Relaxed structures from a DFT study of chain-C6 adsorbed on Ru(10-15)

They can include metastable forms and reference structures, such as a clean host or a free molecule. Learned potentials proposed many of the starting structures, and made any amorphous part.

A slab (C6Ru80), relaxed in rev-vdW-DF2 with the first 40 atoms held:
86
Lattice="12.5651 0 0 -1.1695 10.7792 0 0 0 20" pbc="T T F"
Ru 6.883 0.747 6
Ru 6.591 3.442 6
Ru 6.299 6.136 6
Ru 6.006 8.831 6
Ru 0.308 0.034 6.134
Ru 0.016 2.728 6.134
Ru -0.276 5.423 6.134
Ru -0.569 8.118 6.134
Ru 4.544 1.856 6.803
Ru 4.252 4.551 6.803
Ru 3.96 7.246 6.803
Ru 3.667 9.941 6.803
Ru 10.535 1.143 6.937
Ru 10.242 3.838 6.937
Ru 9.95 6.533 6.937
Ru 9.657 9.227 6.937
Ru 2.498 0.271 7.607
Ru 2.205 2.966 7.607
Ru 1.913 5.661 7.607
Ru 1.621 8.355 7.607
Ru 8.196 2.252 7.741
Ru 7.903 4.947 7.741
Ru 7.611 7.642 7.741
Ru 7.318 10.337 7.741
Ru 0.159 1.381 8.411
Ru -0.134 4.075 8.411
Ru -0.426 6.77 8.411
Ru -0.718 9.465 8.411
Ru 6.149 0.667 8.544
Ru 5.857 3.362 8.544
Ru 5.564 6.057 8.544
Ru 5.272 8.752 8.544
Ru 10.385 2.49 9.214
Ru 10.092 5.185 9.214
Ru 9.8 7.88 9.214
Ru 9.508 10.574 9.214
Ru 3.81 1.777 9.348
Ru 3.518 4.471 9.348
Ru 3.225 7.166 9.348
Ru 2.933 9.861 9.348
Ru 8.337 0.905 10.014
Ru 8.049 3.6 10.008
Ru 7.751 6.294 10.013
Ru 7.458 8.989 10.021
Ru 1.762 0.195 10.122
Ru 1.473 2.889 10.116
Ru 1.181 5.578 10.116
Ru 0.889 8.272 10.128
Ru 5.997 2.018 10.803
Ru 5.707 4.703 10.799
Ru 5.407 7.413 10.803
Ru 5.116 10.092 10.802
Ru 11.978 1.292 10.934
Ru 11.693 3.995 10.95
Ru 11.392 6.697 10.935
Ru 11.124 9.385 10.945
Ru 3.922 0.43 11.634
Ru 3.626 3.104 11.633
Ru 3.334 5.834 11.637
Ru 3.052 8.505 11.624
Ru 9.605 2.419 11.802
Ru 9.313 5.089 11.805
Ru 9.037 7.77 11.759
Ru 8.738 10.519 11.761
Ru 1.572 1.572 12.349
Ru 1.388 4.242 12.322
Ru 0.746 9.626 12.348
Ru 0.992 6.882 12.352
Ru 7.469 0.827 12.489
Ru 7.222 3.513 12.481
Ru 6.885 6.182 12.488
Ru 6.65 8.902 12.715
Ru 11.897 2.681 13.116
Ru 11.609 5.323 13.117
Ru 11.368 8.06 13.105
Ru 11.079 10.735 13.102
Ru 5.274 1.942 13.237
Ru 4.973 4.622 13.226
Ru 4.37 10.026 13.24
Ru 4.675 7.315 13.25
C 10.394 1.377 13.447
C 9.862 6.275 13.448
C 8.391 8.391 13.778
C 8.242 9.774 13.778
C 10.315 0.07 13.908
C 9.504 7.535 13.907

A slab (C6Ru80), relaxed in rev-vdW-DF2 with the first 40 atoms held:
86
Lattice="12.5651 0 0 -1.1695 10.7792 0 0 0 20" pbc="T T F"
Ru 6.883 0.747 6
Ru 6.591 3.442 6
Ru 6.299 6.136 6
Ru 6.006 8.831 6
Ru 0.308 0.034 6.134
Ru 0.016 2.728 6.134
Ru -0.276 5.423 6.134
Ru -0.569 8.118 6.134
Ru 4.544 1.856 6.803
Ru 4.252 4.551 6.803
Ru 3.96 7.246 6.803
Ru 3.667 9.941 6.803
Ru 10.535 1.143 6.937
Ru 10.242 3.838 6.937
Ru 9.95 6.533 6.937
Ru 9.657 9.227 6.937
Ru 2.498 0.271 7.607
Ru 2.205 2.966 7.607
Ru 1.913 5.661 7.607
Ru 1.621 8.355 7.607
Ru 8.196 2.252 7.741
Ru 7.903 4.947 7.741
Ru 7.611 7.642 7.741
Ru 7.318 10.337 7.741
Ru 0.159 1.381 8.411
Ru -0.134 4.075 8.411
Ru -0.426 6.77 8.411
Ru -0.718 9.465 8.411
Ru 6.149 0.667 8.544
Ru 5.857 3.362 8.544
Ru 5.564 6.057 8.544
Ru 5.272 8.752 8.544
Ru 10.385 2.49 9.214
Ru 10.092 5.185 9.214
Ru 9.8 7.88 9.214
Ru 9.508 10.574 9.214
Ru 3.81 1.777 9.348
Ru 3.518 4.471 9.348
Ru 3.225 7.166 9.348
Ru 2.933 9.861 9.348
Ru 8.319 0.915 10.015
Ru 8.031 3.603 10.004
Ru 7.747 6.294 10.005
Ru 7.452 8.998 10.016
Ru 1.763 0.201 10.133
Ru 1.466 2.889 10.128
Ru 1.182 5.581 10.117
Ru 0.883 8.277 10.131
Ru 5.995 2.007 10.804
Ru 5.696 4.7 10.803
Ru 5.413 7.399 10.814
Ru 5.129 10.099 10.825
Ru 11.394 6.685 10.93
Ru 11.112 9.387 10.946
Ru 11.989 1.282 10.954
Ru 11.7 3.995 10.954
Ru 3.934 0.425 11.645
Ru 3.627 3.096 11.644
Ru 3.332 5.825 11.637
Ru 3.04 8.508 11.643
Ru 9.628 2.479 11.735
Ru 9.029 7.775 11.739
Ru 8.73 10.495 11.737
Ru 9.303 5.101 11.788
Ru 1.368 4.257 12.337
Ru 1.576 1.564 12.359
Ru 0.981 6.886 12.354
Ru 0.71 9.649 12.36
Ru 7.216 3.51 12.489
Ru 6.903 6.15 12.488
Ru 7.575 0.773 12.619
Ru 6.653 8.816 12.599
Ru 11.865 2.67 13.132
Ru 11.57 5.333 13.123
Ru 11.36 8.058 13.091
Ru 10.945 10.675 13.136
Ru 5.313 1.914 13.244
Ru 4.974 4.603 13.23
Ru 4.68 7.307 13.243
Ru 4.41 9.998 13.247
C 9.786 6.349 13.427
C 10.239 1.614 13.455
C 9.428 0.477 13.704
C 8.493 8.672 13.721
C 9.019 10.031 13.813
C 9.446 7.613 13.866

A slab (C6Ru80), relaxed in rev-vdW-DF2 with the first 40 atoms held:
86
Lattice="12.5651 0 0 -1.1695 10.7792 0 0 0 20" pbc="T T F"
Ru 6.883 0.747 6
Ru 6.591 3.442 6
Ru 6.299 6.136 6
Ru 6.006 8.831 6
Ru 0.308 0.034 6.134
Ru 0.016 2.728 6.134
Ru -0.276 5.423 6.134
Ru -0.569 8.118 6.134
Ru 4.544 1.856 6.803
Ru 4.252 4.551 6.803
Ru 3.96 7.246 6.803
Ru 3.667 9.941 6.803
Ru 10.535 1.143 6.937
Ru 10.242 3.838 6.937
Ru 9.95 6.533 6.937
Ru 9.657 9.227 6.937
Ru 2.498 0.271 7.607
Ru 2.205 2.966 7.607
Ru 1.913 5.661 7.607
Ru 1.621 8.355 7.607
Ru 8.196 2.252 7.741
Ru 7.903 4.947 7.741
Ru 7.611 7.642 7.741
Ru 7.318 10.337 7.741
Ru 0.159 1.381 8.411
Ru -0.134 4.075 8.411
Ru -0.426 6.77 8.411
Ru -0.718 9.465 8.411
Ru 6.149 0.667 8.544
Ru 5.857 3.362 8.544
Ru 5.564 6.057 8.544
Ru 5.272 8.752 8.544
Ru 10.385 2.49 9.214
Ru 10.092 5.185 9.214
Ru 9.8 7.88 9.214
Ru 9.508 10.574 9.214
Ru 3.81 1.777 9.348
Ru 3.518 4.471 9.348
Ru 3.225 7.166 9.348
Ru 2.933 9.861 9.348
Ru 8.324 0.9 10.02
Ru 8.029 3.599 10.012
Ru 7.755 6.296 10.021
Ru 7.445 8.984 10.004
Ru 1.766 0.193 10.12
Ru 1.476 2.892 10.12
Ru 1.183 5.585 10.123
Ru 0.884 8.278 10.117
Ru 6.001 2.03 10.816
Ru 5.687 4.714 10.789
Ru 5.409 7.4 10.803
Ru 5.117 10.079 10.796
Ru 12.002 1.297 10.946
Ru 11.693 3.998 10.928
Ru 11.384 6.683 10.971
Ru 11.116 9.385 10.956
Ru 3.922 0.424 11.643
Ru 3.638 3.139 11.631
Ru 3.34 5.807 11.649
Ru 3.05 8.511 11.635
Ru 9.617 2.433 11.743
Ru 8.759 10.508 11.745
Ru 9.339 5.122 11.755
Ru 9.065 7.752 11.773
Ru 1.667 1.565 12.33
Ru 1.271 4.231 12.34
Ru 1.013 6.95 12.338
Ru 0.723 9.612 12.338
Ru 6.925 6.182 12.487
Ru 7.478 0.84 12.582
Ru 7.261 3.507 12.597
Ru 6.602 8.87 12.594
Ru 11.914 2.665 13.111
Ru 11.556 5.316 13.127
Ru 11.381 8.034 13.12
Ru 11.049 10.773 13.13
Ru 5.252 1.937 13.244
Ru 5.013 4.622 13.239
Ru 4.697 7.312 13.241
Ru 4.405 10.026 13.241
C 8.498 9.017 13.253
C 10.118 3.861 13.428
C 9.076 1.563 13.699
C 9.002 3.006 13.702
C 10.239 0.694 13.821
C 9.23 10.085 13.825

A slab (C6Ru80), relaxed in rev-vdW-DF2 with the first 40 atoms held:
86
Lattice="12.5651 0 0 -1.1695 10.7792 0 0 0 20" pbc="T T F"
Ru 6.883 0.747 6
Ru 6.591 3.442 6
Ru 6.299 6.136 6
Ru 6.006 8.831 6
Ru 0.308 0.034 6.134
Ru 0.016 2.728 6.134
Ru -0.276 5.423 6.134
Ru -0.569 8.118 6.134
Ru 4.544 1.856 6.803
Ru 4.252 4.551 6.803
Ru 3.96 7.246 6.803
Ru 3.667 9.941 6.803
Ru 10.535 1.143 6.937
Ru 10.242 3.838 6.937
Ru 9.95 6.533 6.937
Ru 9.657 9.227 6.937
Ru 2.498 0.271 7.607
Ru 2.205 2.966 7.607
Ru 1.913 5.661 7.607
Ru 1.621 8.355 7.607
Ru 8.196 2.252 7.741
Ru 7.903 4.947 7.741
Ru 7.611 7.642 7.741
Ru 7.318 10.337 7.741
Ru 0.159 1.381 8.411
Ru -0.134 4.075 8.411
Ru -0.426 6.77 8.411
Ru -0.718 9.465 8.411
Ru 6.149 0.667 8.544
Ru 5.857 3.362 8.544
Ru 5.564 6.057 8.544
Ru 5.272 8.752 8.544
Ru 10.385 2.49 9.214
Ru 10.092 5.185 9.214
Ru 9.8 7.88 9.214
Ru 9.508 10.574 9.214
Ru 3.81 1.777 9.348
Ru 3.518 4.471 9.348
Ru 3.225 7.166 9.348
Ru 2.933 9.861 9.348
Ru 8.316 0.909 9.995
Ru 8.042 3.607 10.006
Ru 7.752 6.295 10.014
Ru 7.452 8.982 10.027
Ru 1.761 0.186 10.118
Ru 1.469 2.876 10.11
Ru 1.186 5.575 10.117
Ru 0.888 8.27 10.131
Ru 6.002 2.02 10.807
Ru 5.696 4.713 10.8
Ru 5.4 7.411 10.8
Ru 5.128 10.101 10.814
Ru 11.394 6.7 10.933
Ru 11.981 1.305 10.952
Ru 11.687 3.995 10.954
Ru 11.118 9.395 10.955
Ru 3.928 0.433 11.635
Ru 3.623 3.113 11.631
Ru 3.329 5.832 11.643
Ru 3.054 8.512 11.63
Ru 9.646 2.48 11.74
Ru 8.733 10.486 11.733
Ru 9.309 5.085 11.813
Ru 9.041 7.764 11.766
Ru 1.579 1.53 12.346
Ru 1.354 4.193 12.323
Ru 1.004 6.887 12.349
Ru 0.744 9.639 12.357
Ru 7.199 3.553 12.488
Ru 6.888 6.19 12.492
Ru 7.473 0.854 12.588
Ru 6.669 8.898 12.728
Ru 11.951 2.684 13.116
Ru 11.613 5.321 13.12
Ru 11.385 8.047 13.105
Ru 11.007 10.762 13.115
C 9.401 1.198 13.215
Ru 5.271 1.953 13.245
Ru 4.964 4.634 13.231
Ru 4.387 10.037 13.247
Ru 4.675 7.323 13.25
C 9.862 6.192 13.475
C 10.164 0.135 13.821
C 8.439 8.321 13.807
C 8.27 9.681 13.787
C 9.551 7.466 13.918

A slab (C6Ru80), relaxed in rev-vdW-DF2 with the first 40 atoms held:
86
Lattice="12.5651 0 0 -1.1695 10.7792 0 0 0 20" pbc="T T F"
Ru 6.883 0.747 6
Ru 6.591 3.442 6
Ru 6.299 6.136 6
Ru 6.006 8.831 6
Ru 0.308 0.034 6.134
Ru 0.016 2.728 6.134
Ru -0.276 5.423 6.134
Ru -0.569 8.118 6.134
Ru 4.544 1.856 6.803
Ru 4.252 4.551 6.803
Ru 3.96 7.246 6.803
Ru 3.667 9.941 6.803
Ru 10.535 1.143 6.937
Ru 10.242 3.838 6.937
Ru 9.95 6.533 6.937
Ru 9.657 9.227 6.937
Ru 2.498 0.271 7.607
Ru 2.205 2.966 7.607
Ru 1.913 5.661 7.607
Ru 1.621 8.355 7.607
Ru 8.196 2.252 7.741
Ru 7.903 4.947 7.741
Ru 7.611 7.642 7.741
Ru 7.318 10.337 7.741
Ru 0.159 1.381 8.411
Ru -0.134 4.075 8.411
Ru -0.426 6.77 8.411
Ru -0.718 9.465 8.411
Ru 6.149 0.667 8.544
Ru 5.857 3.362 8.544
Ru 5.564 6.057 8.544
Ru 5.272 8.752 8.544
Ru 10.385 2.49 9.214
Ru 10.092 5.185 9.214
Ru 9.8 7.88 9.214
Ru 9.508 10.574 9.214
Ru 3.81 1.777 9.348
Ru 3.518 4.471 9.348
Ru 3.225 7.166 9.348
Ru 2.933 9.861 9.348
Ru 8.321 0.905 10.012
Ru 8.045 3.604 10.016
Ru 7.756 6.295 10.02
Ru 7.452 8.985 10.016
Ru 1.767 0.191 10.123
Ru 1.475 2.885 10.121
Ru 1.178 5.577 10.121
Ru 0.889 8.271 10.123
Ru 5.987 2.029 10.79
Ru 5.704 4.708 10.798
Ru 5.408 7.392 10.789
Ru 5.125 10.111 10.818
Ru 11.983 1.304 10.927
Ru 11.396 6.696 10.941
Ru 11.12 9.39 10.94
Ru 11.693 3.991 10.96
Ru 3.93 0.447 11.629
Ru 3.635 3.107 11.644
Ru 3.338 5.827 11.641
Ru 3.037 8.508 11.645
Ru 9.638 2.427 11.741
Ru 8.738 10.513 11.746
Ru 9.329 5.092 11.807
Ru 9.031 7.784 11.796
Ru 1.554 1.539 12.344
Ru 1.368 4.229 12.331
Ru 1.001 6.9 12.341
Ru 0.766 9.63 12.332
Ru 7.221 3.529 12.486
Ru 6.912 6.181 12.49
Ru 7.545 0.823 12.591
Ru 6.597 8.924 12.578
Ru 11.857 2.632 13.125
Ru 11.636 5.314 13.128
Ru 11.329 8.088 13.116
Ru 11.028 10.751 13.108
Ru 5.311 1.936 13.236
Ru 4.987 4.629 13.229
Ru 4.699 7.337 13.236
Ru 4.367 10.025 13.243
C 10.422 1.178 13.425
C 9.872 6.229 13.5
C 9.288 0.348 13.696
C 8.157 9.687 13.718
C 9.303 8.797 13.824
C 9.411 7.433 13.933
